Relaxed surfaces of ZrB (Pnma)

Miller indices refer to the conventional cell with roughly a = 6.6 Å, b = 3.2 Å, c = 5.0 Å. A slab's termination, or an adsorbate's site, needn't be the most stable one. Unless it was free, the lattice is the bulk crystal's, which may come from another functional.

A (102) slab (16 B and 16 Zr atoms), relaxed in RPBE with the first 12 atoms held:
32
Lattice="3.2686 0 0 0 14.235 0 0 0 24.1281" pbc="T T F"
Zr 2.451 0.944 10.409
Zr 2.451 4.49 10.377
B 2.451 7.053 10.572
B 2.451 10.748 10.928
B 0.817 10.726 11.886
B 0.817 0.186 12.242
Zr 0.817 2.749 12.436
Zr 0.817 6.295 12.405
Zr 2.451 12.513 12.748
Zr 2.451 8.966 12.78
B 2.451 0.84 12.943
B 2.451 4.535 13.299
Zr 0.817 0.948 7.748
Zr 0.817 4.44 7.732
B 0.817 12.638 7.756
Zr 2.451 10.847 7.881
Zr 2.451 7.151 8.093
B 2.451 13.278 8.235
B 2.451 2.697 8.6
B 0.817 2.707 9.524
B 0.817 6.403 9.848
Zr 0.817 8.981 10.04
Zr 0.817 12.517 10.128
B 0.817 4.507 14.181
B 0.817 7.97 14.481
B 0.817 12.105 14.728
Zr 0.817 0.207 14.766
Zr 2.451 2.878 15.138
B 2.451 8.487 15.126
Zr 2.451 6.143 15.152
B 2.451 11.903 15.183
Zr 0.817 10.031 15.785

A (102) slab (16 B and 16 Zr atoms), relaxed in RPBE with the first 16 atoms held:
32
Lattice="3.2686 0 0 0 14.235 0 0 0 24.1281" pbc="T T F"
Zr 0.817 0.948 6.498
Zr 0.817 4.44 6.482
B 0.817 12.638 6.506
Zr 2.451 10.847 6.631
Zr 2.451 7.151 6.843
B 2.451 13.278 6.985
B 2.451 2.697 7.35
B 0.817 2.707 8.274
B 0.817 6.403 8.598
Zr 0.817 8.981 8.79
Zr 0.817 12.517 8.878
Zr 2.451 4.49 9.127
Zr 2.451 0.944 9.159
B 2.451 7.053 9.322
B 2.451 10.748 9.678
B 0.817 10.726 10.636
B 0.817 0.17 11.034
Zr 0.817 6.291 11.126
Zr 0.817 2.731 11.217
Zr 2.451 8.938 11.457
B 2.451 0.787 11.661
Zr 2.451 12.458 11.659
B 2.451 4.535 12.003
B 0.817 4.545 12.874
B 0.817 7.968 13.171
Zr 0.817 0.446 13.534
B 2.451 8.532 13.788
Zr 2.451 6.17 13.877
B 0.817 12.473 13.933
Zr 2.451 3.134 14.053
Zr 0.817 10.193 14.055
B 2.451 12.455 14.142

A (102) slab (16 B and 16 Zr atoms), relaxed in RPBE with the first 16 atoms held:
32
Lattice="3.2686 0 0 0 14.235 0 0 0 24.1281" pbc="T T F"
Zr 0.817 10.031 7.093
Zr 2.451 2.878 7.74
Zr 2.451 6.143 7.726
B 2.451 11.903 7.695
B 2.451 8.487 7.753
Zr 0.817 0.207 8.112
B 0.817 12.105 8.151
B 0.817 7.97 8.397
B 0.817 4.507 8.697
B 2.451 4.535 9.58
B 2.451 0.84 9.935
Zr 2.451 8.966 10.098
Zr 2.451 12.513 10.13
Zr 0.817 2.749 10.442
Zr 0.817 6.295 10.474
B 0.817 0.186 10.636
B 0.817 10.73 11.172
B 2.451 10.763 12.02
B 2.451 7.037 12.32
Zr 2.451 0.961 12.474
Zr 2.451 4.497 12.541
Zr 0.817 12.55 12.799
Zr 0.817 8.965 12.885
B 0.817 6.397 13.043
B 0.817 2.712 13.379
B 2.451 2.695 14.299
B 2.451 13.289 14.694
Zr 2.451 7.141 14.808
Zr 2.451 10.859 15.032
Zr 0.817 0.96 15.155
Zr 0.817 4.438 15.176
B 0.817 12.65 15.167

A (102) slab with H added as an adsorbate (32 B, 1 H and 32 Zr atoms), relaxed in RPBE with the first 32 atoms held:
65
Lattice="6.5372 0 0 0 14.235 0 0 0 24.1281" pbc="T T F"
Zr 0.817 0.948 6.498
Zr 4.086 0.948 6.498
Zr 0.817 4.44 6.482
Zr 4.086 4.44 6.482
B 0.817 12.638 6.506
B 4.086 12.638 6.506
Zr 2.451 10.847 6.631
Zr 5.72 10.847 6.631
Zr 2.451 7.151 6.843
Zr 5.72 7.151 6.843
B 2.451 13.278 6.985
B 5.72 13.278 6.985
B 2.451 2.697 7.35
B 5.72 2.697 7.35
B 0.817 2.707 8.274
B 4.086 2.707 8.274
B 0.817 6.403 8.598
B 4.086 6.403 8.598
Zr 0.817 8.981 8.79
Zr 4.086 8.981 8.79
Zr 0.817 12.517 8.878
Zr 4.086 12.517 8.878
Zr 2.451 4.49 9.127
Zr 5.72 4.49 9.127
Zr 2.451 0.944 9.159
Zr 5.72 0.944 9.159
B 2.451 7.053 9.322
B 5.72 7.053 9.322
B 2.451 10.748 9.678
B 5.72 10.748 9.678
B 0.817 10.726 10.636
B 4.086 10.726 10.636
B 0.817 0.173 11.046
B 4.086 0.159 11.021
Zr 0.817 6.292 11.132
Zr 4.086 6.29 11.129
Zr 0.817 2.737 11.193
Zr 4.086 2.72 11.228
Zr 2.447 8.935 11.444
Zr 5.724 8.935 11.444
B 2.44 0.791 11.667
B 5.731 0.791 11.667
Zr 2.42 12.455 11.663
Zr 5.752 12.455 11.663
B 2.454 4.532 11.991
B 5.717 4.532 11.991
B 0.817 4.54 12.88
B 4.086 4.541 12.874
B 0.817 7.97 13.195
B 4.086 7.975 13.164
Zr 4.086 0.391 13.497
Zr 0.817 0.46 13.564
B 2.454 8.548 13.778
B 5.717 8.548 13.778
B 0.817 12.476 13.82
Zr 2.455 6.171 13.86
Zr 5.716 6.171 13.86
Zr 2.436 3.074 13.995
Zr 5.735 3.074 13.995
Zr 4.086 10.237 13.961
Zr 0.817 10.215 14.058
B 2.454 12.47 14.189
B 5.718 12.47 14.189
B 4.086 12.509 14.327
H 0.817 2.044 14.987

A (102) slab with H added as an adsorbate (32 B, 1 H and 32 Zr atoms), relaxed in RPBE with the first 32 atoms held:
65
Lattice="6.5372 0 0 0 14.235 0 0 0 24.1281" pbc="T T F"
Zr 0.817 10.031 7.093
Zr 4.086 10.031 7.093
Zr 2.451 2.878 7.74
Zr 5.72 2.878 7.74
Zr 2.451 6.143 7.726
Zr 5.72 6.143 7.726
B 2.451 11.903 7.695
B 5.72 11.903 7.695
B 2.451 8.487 7.753
B 5.72 8.487 7.753
Zr 0.817 0.207 8.112
Zr 4.086 0.207 8.112
B 0.817 12.105 8.151
B 4.086 12.105 8.151
B 0.817 7.97 8.397
B 4.086 7.97 8.397
B 0.817 4.507 8.697
B 4.086 4.507 8.697
B 2.451 4.535 9.58
B 5.72 4.535 9.58
B 2.451 0.84 9.935
B 5.72 0.84 9.935
Zr 2.451 8.966 10.098
Zr 5.72 8.966 10.098
Zr 2.451 12.513 10.13
Zr 5.72 12.513 10.13
Zr 0.817 2.749 10.442
Zr 4.086 2.749 10.442
Zr 0.817 6.295 10.474
Zr 4.086 6.295 10.474
B 0.817 0.186 10.636
B 4.086 0.186 10.636
B 0.817 10.73 11.163
B 4.086 10.736 11.159
B 2.451 10.764 12.009
B 5.72 10.764 12.009
B 2.454 7.044 12.325
B 5.717 7.044 12.325
Zr 2.452 0.951 12.476
Zr 5.719 0.951 12.476
Zr 2.456 4.501 12.55
Zr 5.715 4.501 12.55
Zr 0.817 12.542 12.799
Zr 4.086 12.543 12.798
Zr 0.817 8.964 12.875
Zr 4.086 8.982 12.863
B 0.817 6.398 13.043
B 4.086 6.43 13.062
B 0.817 2.695 13.368
B 4.086 2.706 13.374
B 2.445 2.683 14.304
B 5.727 2.683 14.304
B 2.452 13.272 14.703
B 5.719 13.272 14.703
Zr 2.429 7.134 14.816
Zr 5.743 7.134 14.816
Zr 2.454 10.836 15.031
Zr 5.718 10.836 15.031
Zr 0.817 0.941 15.148
Zr 4.086 0.95 15.153
Zr 0.817 4.441 15.157
Zr 4.086 4.411 15.168
B 0.817 12.623 15.166
B 4.086 12.629 15.166
H 0.817 6.369 16.033

A (102) slab with H added as an adsorbate (32 B, 1 H and 32 Zr atoms), relaxed in RPBE with the first 32 atoms held:
65
Lattice="6.5372 0 0 0 14.235 0 0 0 24.1281" pbc="T T F"
Zr 0.817 10.031 7.093
Zr 4.086 10.031 7.093
Zr 2.451 2.878 7.74
Zr 5.72 2.878 7.74
Zr 2.451 6.143 7.726
Zr 5.72 6.143 7.726
B 2.451 11.903 7.695
B 5.72 11.903 7.695
B 2.451 8.487 7.753
B 5.72 8.487 7.753
Zr 0.817 0.207 8.112
Zr 4.086 0.207 8.112
B 0.817 12.105 8.151
B 4.086 12.105 8.151
B 0.817 7.97 8.397
B 4.086 7.97 8.397
B 0.817 4.507 8.697
B 4.086 4.507 8.697
B 2.451 4.535 9.58
B 5.72 4.535 9.58
B 2.451 0.84 9.935
B 5.72 0.84 9.935
Zr 2.451 8.966 10.098
Zr 5.72 8.966 10.098
Zr 2.451 12.513 10.13
Zr 5.72 12.513 10.13
Zr 0.817 2.749 10.442
Zr 4.086 2.749 10.442
Zr 0.817 6.295 10.474
Zr 4.086 6.295 10.474
B 0.817 0.186 10.636
B 4.086 0.186 10.636
B 0.817 10.731 11.165
B 4.086 10.731 11.165
B 2.451 10.768 12.011
B 5.72 10.767 12.017
B 2.451 7.039 12.328
B 5.72 7.043 12.328
Zr 2.451 0.958 12.478
Zr 5.72 0.959 12.478
Zr 2.451 4.501 12.549
Zr 5.72 4.498 12.535
Zr 0.817 12.546 12.8
Zr 4.086 12.546 12.8
Zr 0.822 8.97 12.881
Zr 4.081 8.97 12.881
B 0.814 6.397 13.054
B 4.089 6.397 13.054
B 0.819 2.711 13.367
B 4.084 2.711 13.367
B 2.451 2.702 14.291
B 5.72 2.696 14.296
B 2.451 13.287 14.701
B 5.72 13.284 14.715
Zr 2.451 7.147 14.805
Zr 5.72 7.136 14.825
Zr 5.72 10.842 15.019
Zr 2.451 10.859 15.035
Zr 0.82 0.959 15.151
Zr 4.083 0.959 15.151
Zr 0.801 4.426 15.168
Zr 4.102 4.426 15.168
B 0.815 12.646 15.171
B 4.088 12.646 15.171
H 5.72 5.466 16.137

A (102) slab with CH3 added as an adsorbate (32 B, 1 C, 3 H and 32 Zr atoms), relaxed in RPBE with the first 32 atoms held:
68
Lattice="6.5372 0 0 0 14.235 0 0 0 24.1281" pbc="T T F"
Zr 0.817 0.948 6.498
Zr 4.086 0.948 6.498
Zr 0.817 4.44 6.482
Zr 4.086 4.44 6.482
B 0.817 12.638 6.506
B 4.086 12.638 6.506
Zr 2.451 10.847 6.631
Zr 5.72 10.847 6.631
Zr 2.451 7.151 6.843
Zr 5.72 7.151 6.843
B 2.451 13.278 6.985
B 5.72 13.278 6.985
B 2.451 2.697 7.35
B 5.72 2.697 7.35
B 0.817 2.707 8.274
B 4.086 2.707 8.274
B 0.817 6.403 8.598
B 4.086 6.403 8.598
Zr 0.817 8.981 8.79
Zr 4.086 8.981 8.79
Zr 0.817 12.517 8.878
Zr 4.086 12.517 8.878
Zr 2.451 4.49 9.127
Zr 5.72 4.49 9.127
Zr 2.451 0.944 9.159
Zr 5.72 0.944 9.159
B 2.451 7.053 9.322
B 5.72 7.053 9.322
B 2.451 10.748 9.678
B 5.72 10.748 9.678
B 0.817 10.726 10.636
B 4.086 10.726 10.636
B 0.817 0.179 11.044
B 4.086 0.156 11.013
Zr 0.817 6.286 11.136
Zr 4.086 6.287 11.129
Zr 0.817 2.737 11.202
Zr 4.086 2.721 11.22
Zr 2.445 8.929 11.433
Zr 5.727 8.929 11.433
B 2.439 0.798 11.666
B 5.733 0.798 11.666
Zr 2.405 12.463 11.663
Zr 5.766 12.463 11.663
B 2.455 4.528 11.999
B 5.717 4.528 11.999
B 0.817 4.536 12.901
B 4.086 4.53 12.866
B 0.817 7.98 13.213
B 4.086 7.983 13.165
Zr 4.086 0.367 13.485
Zr 0.817 0.478 13.572
B 2.458 8.568 13.771
B 5.714 8.568 13.771
B 0.817 12.499 13.815
Zr 2.462 6.176 13.854
Zr 5.71 6.175 13.855
Zr 4.086 10.293 13.88
Zr 2.45 3.054 14.01
Zr 5.722 3.055 14.01
Zr 0.818 10.24 14.026
B 2.463 12.483 14.206
B 5.709 12.489 14.206
B 4.086 12.532 14.463
C 0.817 1.946 15.688
H 0.817 0.904 16.069
H 1.686 2.402 16.222
H 6.484 2.402 16.222

A (102) slab with CH3 added as an adsorbate (32 B, 1 C, 3 H and 32 Zr atoms), relaxed in RPBE with the first 32 atoms held:
68
Lattice="6.5372 0 0 0 14.235 0 0 0 24.1281" pbc="T T F"
Zr 0.817 10.031 7.093
Zr 4.086 10.031 7.093
Zr 2.451 2.878 7.74
Zr 5.72 2.878 7.74
Zr 2.451 6.143 7.726
Zr 5.72 6.143 7.726
B 2.451 11.903 7.695
B 5.72 11.903 7.695
B 2.451 8.487 7.753
B 5.72 8.487 7.753
Zr 0.817 0.207 8.112
Zr 4.086 0.207 8.112
B 0.817 12.105 8.151
B 4.086 12.105 8.151
B 0.817 7.97 8.397
B 4.086 7.97 8.397
B 0.817 4.507 8.697
B 4.086 4.507 8.697
B 2.451 4.535 9.58
B 5.72 4.535 9.58
B 2.451 0.84 9.935
B 5.72 0.84 9.935
Zr 2.451 8.966 10.098
Zr 5.72 8.966 10.098
Zr 2.451 12.513 10.13
Zr 5.72 12.513 10.13
Zr 0.817 2.749 10.442
Zr 4.086 2.749 10.442
Zr 0.817 6.295 10.474
Zr 4.086 6.295 10.474
B 0.817 0.186 10.636
B 4.086 0.186 10.636
B 0.818 10.73 11.167
B 4.085 10.73 11.167
B 2.452 10.765 12.021
B 5.72 10.766 12.012
B 2.451 7.042 12.326
B 5.72 7.038 12.323
Zr 2.452 0.962 12.478
Zr 5.72 0.959 12.479
Zr 2.452 4.497 12.545
Zr 5.72 4.498 12.537
Zr 0.817 12.544 12.801
Zr 4.086 12.544 12.802
Zr 0.811 8.968 12.882
Zr 4.092 8.967 12.881
B 0.82 6.395 13.054
B 4.083 6.394 13.055
B 0.815 2.713 13.367
B 4.088 2.713 13.367
B 2.452 2.695 14.304
B 5.721 2.711 14.286
B 2.452 13.276 14.721
B 5.72 13.283 14.711
Zr 2.451 7.113 14.827
Zr 5.72 7.146 14.79
Zr 2.451 10.827 15.011
Zr 5.72 10.854 15.037
Zr 0.817 0.952 15.147
Zr 4.086 0.953 15.147
Zr 0.827 4.438 15.176
Zr 4.076 4.437 15.176
B 0.821 12.639 15.173
B 4.082 12.639 15.173
C 2.452 5.556 16.878
H 2.454 6.596 17.278
H 1.579 5.097 17.406
H 3.325 5.097 17.404

A (102) slab with CH3 added as an adsorbate (32 B, 1 C, 3 H and 32 Zr atoms), relaxed in RPBE with the first 32 atoms held:
68
Lattice="6.5372 0 0 0 14.235 0 0 0 24.1281" pbc="T T F"
Zr 0.817 10.031 7.093
Zr 4.086 10.031 7.093
Zr 2.451 2.878 7.74
Zr 5.72 2.878 7.74
Zr 2.451 6.143 7.726
Zr 5.72 6.143 7.726
B 2.451 11.903 7.695
B 5.72 11.903 7.695
B 2.451 8.487 7.753
B 5.72 8.487 7.753
Zr 0.817 0.207 8.112
Zr 4.086 0.207 8.112
B 0.817 12.105 8.151
B 4.086 12.105 8.151
B 0.817 7.97 8.397
B 4.086 7.97 8.397
B 0.817 4.507 8.697
B 4.086 4.507 8.697
B 2.451 4.535 9.58
B 5.72 4.535 9.58
B 2.451 0.84 9.935
B 5.72 0.84 9.935
Zr 2.451 8.966 10.098
Zr 5.72 8.966 10.098
Zr 2.451 12.513 10.13
Zr 5.72 12.513 10.13
Zr 0.817 2.749 10.442
Zr 4.086 2.749 10.442
Zr 0.817 6.295 10.474
Zr 4.086 6.295 10.474
B 0.817 0.186 10.636
B 4.086 0.186 10.636
B 0.817 10.728 11.167
B 4.086 10.735 11.161
B 2.45 10.763 12.01
B 5.722 10.763 12.01
B 2.456 7.05 12.324
B 5.716 7.05 12.324
Zr 2.452 0.952 12.477
Zr 5.719 0.952 12.477
Zr 2.455 4.506 12.543
Zr 5.717 4.506 12.543
Zr 0.817 12.544 12.797
Zr 4.086 12.545 12.797
Zr 0.817 8.962 12.884
Zr 4.086 8.984 12.87
B 0.817 6.398 13.047
B 4.086 6.435 13.055
B 0.817 2.704 13.365
B 4.086 2.707 13.362
B 2.442 2.693 14.296
B 5.73 2.693 14.296
B 2.452 13.282 14.697
B 5.72 13.282 14.697
Zr 2.437 7.114 14.825
Zr 5.734 7.114 14.825
Zr 2.452 10.851 15.035
Zr 5.72 10.851 15.035
Zr 0.817 0.953 15.149
Zr 4.086 0.96 15.154
Zr 4.086 4.402 15.153
Zr 0.817 4.45 15.162
B 0.817 12.635 15.164
B 4.086 12.641 15.166
C 0.818 6.508 16.778
H 1.693 7.095 17.15
H 6.485 7.105 17.147
H 0.812 5.622 17.449

A (102) slab with CH3 added as an adsorbate (32 B, 1 C, 3 H and 32 Zr atoms), relaxed in RPBE with the first 32 atoms held:
68
Lattice="6.5372 0 0 0 14.235 0 0 0 24.1281" pbc="T T F"
Zr 0.817 0.948 6.498
Zr 4.086 0.948 6.498
Zr 0.817 4.44 6.482
Zr 4.086 4.44 6.482
B 0.817 12.638 6.506
B 4.086 12.638 6.506
Zr 2.451 10.847 6.631
Zr 5.72 10.847 6.631
Zr 2.451 7.151 6.843
Zr 5.72 7.151 6.843
B 2.451 13.278 6.985
B 5.72 13.278 6.985
B 2.451 2.697 7.35
B 5.72 2.697 7.35
B 0.817 2.707 8.274
B 4.086 2.707 8.274
B 0.817 6.403 8.598
B 4.086 6.403 8.598
Zr 0.817 8.981 8.79
Zr 4.086 8.981 8.79
Zr 0.817 12.517 8.878
Zr 4.086 12.517 8.878
Zr 2.451 4.49 9.127
Zr 5.72 4.49 9.127
Zr 2.451 0.944 9.159
Zr 5.72 0.944 9.159
B 2.451 7.053 9.322
B 5.72 7.053 9.322
B 2.451 10.748 9.678
B 5.72 10.748 9.678
B 0.817 10.726 10.636
B 4.086 10.726 10.636
B 0.815 0.192 11.037
B 4.088 0.192 11.037
Zr 0.816 6.3 11.131
Zr 4.087 6.3 11.132
Zr 0.815 2.733 11.19
Zr 4.088 2.733 11.19
Zr 2.452 8.943 11.475
Zr 5.72 8.944 11.48
Zr 2.451 12.46 11.628
B 2.451 0.814 11.699
B 5.72 0.804 11.718
Zr 5.72 12.439 11.711
B 2.451 4.529 11.98
B 5.72 4.533 11.976
B 0.817 4.533 12.877
B 4.086 4.533 12.877
B 0.82 7.961 13.188
B 4.083 7.96 13.187
Zr 0.844 0.371 13.567
Zr 4.058 0.371 13.567
B 0.831 12.365 13.644
B 4.071 12.364 13.645
B 2.452 8.506 13.804
B 5.721 8.527 13.798
Zr 2.451 3.006 13.936
Zr 5.72 3.007 13.929
Zr 2.452 6.152 13.861
Zr 5.72 6.159 13.857
B 2.451 12.27 14.073
Zr 0.835 10.141 14.228
Zr 4.071 10.14 14.223
B 5.72 12.173 14.269
C 5.72 11.685 15.869
H 4.829 11.138 16.278
H 0.085 11.161 16.279
H 5.707 12.622 16.45

A (102) slab (32 B and 32 Zr atoms), relaxed in RPBE with the first 32 atoms held:
64
Lattice="6.5372 0 0 0 14.235 0 0 0 24.1281" pbc="T T F"
Zr 0.817 0.948 6.498
Zr 4.086 0.948 6.498
Zr 0.817 4.44 6.482
Zr 4.086 4.44 6.482
B 0.817 12.638 6.506
B 4.086 12.638 6.506
Zr 2.451 10.847 6.631
Zr 5.72 10.847 6.631
Zr 2.451 7.151 6.843
Zr 5.72 7.151 6.843
B 2.451 13.278 6.985
B 5.72 13.278 6.985
B 2.451 2.697 7.35
B 5.72 2.697 7.35
B 0.817 2.707 8.274
B 4.086 2.707 8.274
B 0.817 6.403 8.598
B 4.086 6.403 8.598
Zr 0.817 8.981 8.79
Zr 4.086 8.981 8.79
Zr 0.817 12.517 8.878
Zr 4.086 12.517 8.878
Zr 2.451 4.49 9.127
Zr 5.72 4.49 9.127
Zr 2.451 0.944 9.159
Zr 5.72 0.944 9.159
B 2.451 7.053 9.322
B 5.72 7.053 9.322
B 2.451 10.748 9.678
B 5.72 10.748 9.678
B 0.817 10.726 10.636
B 4.086 10.726 10.636
B 0.817 0.172 11.038
B 4.086 0.172 11.038
Zr 0.817 6.291 11.124
Zr 4.086 6.292 11.124
Zr 0.817 2.731 11.212
Zr 4.086 2.732 11.212
Zr 2.452 8.938 11.457
Zr 5.72 8.938 11.457
B 2.452 0.796 11.669
B 5.719 0.796 11.669
Zr 2.452 12.458 11.658
Zr 5.72 12.459 11.658
B 2.452 4.534 11.994
B 5.72 4.534 11.994
B 0.817 4.546 12.873
B 4.086 4.546 12.873
B 0.817 7.964 13.17
B 4.086 7.964 13.174
Zr 0.817 0.434 13.54
Zr 4.086 0.435 13.542
B 2.453 8.53 13.787
B 5.719 8.53 13.787
Zr 2.451 6.169 13.867
Zr 5.721 6.168 13.868
B 0.817 12.462 13.931
B 4.086 12.462 13.915
Zr 2.452 3.105 14.024
Zr 5.72 3.106 14.024
Zr 0.818 10.185 14.056
Zr 4.086 10.187 14.057
B 2.452 12.437 14.139
B 5.72 12.443 14.139

A (101) slab (12 B and 12 Zr atoms), relaxed in RPBE with the first 13 atoms held:
24
Lattice="3.2686 0 0 0 8.3654 0 0 0 26.0681" pbc="T T F"
Zr 0.817 7.714 6.249
B 2.451 1.135 6.666
B 0.817 5.299 6.995
B 2.451 5.988 7.173
B 0.817 1.532 7.252
Zr 2.451 3.494 7.598
Zr 2.451 0.186 8.891
Zr 0.817 5.904 9.288
Zr 0.817 2.536 10.285
B 2.451 4.494 10.605
B 0.817 0.024 10.825
B 2.451 0.85 11.311
B 0.817 4.745 11.53
Zr 2.451 6.704 11.848
Zr 2.451 3.293 12.872
Zr 0.817 0.648 13.293
Zr 0.817 5.582 14.319
B 2.451 7.536 14.623
B 0.817 3.077 14.85
B 2.451 3.903 15.34
B 0.817 7.79 15.503
Zr 2.451 1.386 15.901
Zr 2.451 6.407 16.84
Zr 0.817 3.761 17.226

A (101) slab (12 B and 12 Zr atoms), relaxed in RPBE with the first 11 atoms held:
24
Lattice="3.2686 0 0 0 8.3654 0 0 0 26.0681" pbc="T T F"
Zr 0.817 3.766 6.334
Zr 2.451 6.414 6.724
Zr 2.451 1.391 7.667
B 0.817 7.797 8.066
B 2.451 3.911 8.218
B 0.817 3.084 8.709
B 2.451 7.541 8.943
Zr 0.817 5.588 9.244
Zr 0.817 0.643 10.285
Zr 2.451 3.31 10.681
Zr 2.451 6.702 11.717
B 0.817 4.72 12.058
B 2.451 0.865 12.231
B 0.817 0.052 12.713
B 2.451 4.491 12.952
Zr 0.817 2.544 13.348
Zr 0.817 5.897 14.288
Zr 2.451 0.173 14.655
Zr 2.451 3.518 16.012
B 0.817 1.537 16.239
B 2.451 6.016 16.394
B 0.817 5.323 16.592
B 2.451 1.145 16.861
Zr 0.817 7.754 17.312

A (101) slab with H added as an adsorbate (24 B, 1 H and 24 Zr atoms), relaxed in RPBE with the first 26 atoms held:
49
Lattice="6.5372 0 0 0 8.3654 0 0 0 26.0681" pbc="T T F"
Zr 0.817 7.714 6.249
Zr 4.086 7.714 6.249
B 2.451 1.135 6.666
B 5.72 1.135 6.666
B 0.817 5.299 6.995
B 4.086 5.299 6.995
B 2.451 5.988 7.173
B 5.72 5.988 7.173
B 0.817 1.532 7.252
B 4.086 1.532 7.252
Zr 2.451 3.494 7.598
Zr 5.72 3.494 7.598
Zr 2.451 0.186 8.891
Zr 5.72 0.186 8.891
Zr 0.817 5.904 9.288
Zr 4.086 5.904 9.288
Zr 0.817 2.536 10.285
Zr 4.086 2.536 10.285
B 2.451 4.494 10.605
B 5.72 4.494 10.605
B 0.817 0.024 10.825
B 4.086 0.024 10.825
B 2.451 0.85 11.311
B 5.72 0.85 11.311
B 0.817 4.745 11.53
B 4.086 4.745 11.53
Zr 2.451 6.702 11.847
Zr 5.72 6.702 11.847
Zr 2.452 3.294 12.872
Zr 5.72 3.294 12.872
Zr 0.817 0.652 13.292
Zr 4.086 0.65 13.293
Zr 0.817 5.583 14.313
Zr 4.086 5.579 14.324
B 2.453 7.534 14.617
B 5.719 7.534 14.617
B 0.817 3.071 14.861
B 4.086 3.072 14.859
B 2.455 3.899 15.338
B 5.717 3.899 15.338
B 0.817 7.796 15.496
B 4.086 7.779 15.494
Zr 2.453 1.376 15.902
Zr 5.718 1.376 15.902
Zr 2.438 6.425 16.846
Zr 5.733 6.425 16.846
Zr 0.817 3.816 17.222
Zr 4.086 3.775 17.228
H 0.817 5.745 18.123

A (101) slab with H added as an adsorbate (24 B, 1 H and 24 Zr atoms), relaxed in RPBE with the first 26 atoms held:
49
Lattice="6.5372 0 0 0 8.3654 0 0 0 26.0681" pbc="T T F"
Zr 0.817 7.714 6.249
Zr 4.086 7.714 6.249
B 2.451 1.135 6.666
B 5.72 1.135 6.666
B 0.817 5.299 6.995
B 4.086 5.299 6.995
B 2.451 5.988 7.173
B 5.72 5.988 7.173
B 0.817 1.532 7.252
B 4.086 1.532 7.252
Zr 2.451 3.494 7.598
Zr 5.72 3.494 7.598
Zr 2.451 0.186 8.891
Zr 5.72 0.186 8.891
Zr 0.817 5.904 9.288
Zr 4.086 5.904 9.288
Zr 0.817 2.536 10.285
Zr 4.086 2.536 10.285
B 2.451 4.494 10.605
B 5.72 4.494 10.605
B 0.817 0.024 10.825
B 4.086 0.024 10.825
B 2.451 0.85 11.311
B 5.72 0.85 11.311
B 0.817 4.745 11.53
B 4.086 4.745 11.53
Zr 2.451 6.703 11.849
Zr 5.72 6.702 11.847
Zr 2.451 3.294 12.872
Zr 5.72 3.298 12.878
Zr 0.813 0.65 13.29
Zr 4.09 0.65 13.29
Zr 0.819 5.588 14.324
Zr 4.084 5.588 14.324
B 2.451 7.55 14.618
B 5.72 7.537 14.617
B 0.82 3.077 14.857
B 4.083 3.077 14.857
B 2.451 3.909 15.326
B 5.72 3.902 15.361
B 0.821 7.801 15.499
B 4.082 7.801 15.499
Zr 2.451 1.377 15.946
Zr 5.72 1.381 15.881
Zr 2.451 6.385 16.842
Zr 5.72 6.452 16.847
Zr 0.841 3.762 17.227
Zr 4.062 3.762 17.227
H 2.451 2.417 17.818

A (101) slab with H added as an adsorbate (24 B, 1 H and 24 Zr atoms), relaxed in RPBE with the first 22 atoms held:
49
Lattice="6.5372 0 0 0 8.3654 0 0 0 26.0681" pbc="T T F"
Zr 0.817 3.766 6.334
Zr 4.086 3.766 6.334
Zr 2.451 6.414 6.724
Zr 5.72 6.414 6.724
Zr 2.451 1.391 7.667
Zr 5.72 1.391 7.667
B 0.817 7.797 8.066
B 4.086 7.797 8.066
B 2.451 3.911 8.218
B 5.72 3.911 8.218
B 0.817 3.084 8.709
B 4.086 3.084 8.709
B 2.451 7.541 8.943
B 5.72 7.541 8.943
Zr 0.817 5.588 9.244
Zr 4.086 5.588 9.244
Zr 0.817 0.643 10.285
Zr 4.086 0.643 10.285
Zr 2.451 3.31 10.681
Zr 5.72 3.31 10.681
Zr 2.451 6.702 11.717
Zr 5.72 6.702 11.717
B 0.817 4.716 12.058
B 4.086 4.716 12.058
B 2.451 0.866 12.24
B 5.72 0.866 12.23
B 0.819 0.047 12.714
B 4.084 0.047 12.714
B 2.451 4.487 12.962
B 5.72 4.489 12.962
Zr 0.819 2.542 13.357
Zr 4.084 2.542 13.357
Zr 0.824 5.913 14.273
Zr 4.079 5.913 14.273
Zr 2.451 0.165 14.677
Zr 5.72 0.18 14.652
Zr 2.451 3.582 15.968
Zr 5.72 3.568 15.979
B 0.801 1.59 16.186
B 4.102 1.59 16.186
B 2.451 6.067 16.38
B 5.72 6.067 16.398
B 0.816 5.363 16.582
B 4.087 5.363 16.582
B 5.72 1.216 16.836
B 2.451 1.231 16.864
Zr 0.799 7.775 17.268
Zr 4.103 7.775 17.268
H 2.451 0.768 18.084

A (101) slab with CH3 added as an adsorbate (24 B, 1 C, 3 H and 24 Zr atoms), relaxed in RPBE with the first 22 atoms held:
52
Lattice="6.5372 0 0 0 8.3654 0 0 0 26.0681" pbc="T T F"
Zr 0.817 3.766 6.334
Zr 4.086 3.766 6.334
Zr 2.451 6.414 6.724
Zr 5.72 6.414 6.724
Zr 2.451 1.391 7.667
Zr 5.72 1.391 7.667
B 0.817 7.797 8.066
B 4.086 7.797 8.066
B 2.451 3.911 8.218
B 5.72 3.911 8.218
B 0.817 3.084 8.709
B 4.086 3.084 8.709
B 2.451 7.541 8.943
B 5.72 7.541 8.943
Zr 0.817 5.588 9.244
Zr 4.086 5.588 9.244
Zr 0.817 0.643 10.285
Zr 4.086 0.643 10.285
Zr 2.451 3.31 10.681
Zr 5.72 3.31 10.681
Zr 2.451 6.702 11.717
Zr 5.72 6.702 11.717
B 0.817 4.717 12.055
B 4.086 4.717 12.055
B 2.451 0.86 12.246
B 5.72 0.863 12.229
B 0.823 0.042 12.717
B 4.08 0.042 12.717
B 2.451 4.487 12.963
B 5.72 4.491 12.96
Zr 0.819 2.539 13.347
Zr 4.084 2.539 13.346
Zr 0.824 5.913 14.272
Zr 4.078 5.913 14.272
Zr 5.72 0.178 14.642
Zr 2.452 0.196 14.714
Zr 2.452 3.559 15.936
Zr 5.72 3.547 15.961
B 0.793 1.576 16.177
B 4.11 1.575 16.177
B 2.451 6.038 16.404
B 5.72 6.041 16.39
B 0.819 5.341 16.579
B 4.083 5.341 16.579
B 5.72 1.208 16.837
B 2.452 1.224 16.941
Zr 0.781 7.748 17.263
Zr 4.122 7.748 17.265
C 2.449 1.043 18.591
H 2.446 2.045 19.046
H 1.556 0.56 19.087
H 3.343 0.563 19.088
